Relaxed surfaces of BeTe (P42/mnm)

Miller indices refer to the conventional cell with roughly a = 6.9 Å, c = 4.0 Å. A slab's termination, or an adsorbate's site, needn't be the most stable one. Unless it was free, the lattice is the bulk crystal's, which may come from another functional.

A (110) slab (12 Be and 12 Te atoms), relaxed in r2SCAN+rVV10:
24
Lattice="4.0037 0 0 0 9.6889 0 0 0 28.7933" pbc="T T F"
Te 0 6.892 7.273
Be 2.002 8.047 7.929
Te 2.002 0.461 8.918
Be 0 5.452 9.09
Te 2.002 4.717 10.122
Be 0 0.235 10.251
Te 0 7.894 11.789
Be 2.002 6.54 11.92
Te 0 1.902 12.132
Be 2.002 3.243 12.177
Be 0 9.588 13.577
Te 2.002 5.022 13.86
Te 2.002 9.511 14.934
Be 0 4.945 15.217
Be 2.002 1.601 16.617
Te 0 2.943 16.661
Be 2.002 7.994 16.874
Te 0 6.64 17.004
Be 0 4.61 18.542
Te 2.002 0.127 18.671
Be 0 9.081 19.703
Te 2.002 4.384 19.875
Be 2.002 6.486 20.864
Te 0 7.642 21.52
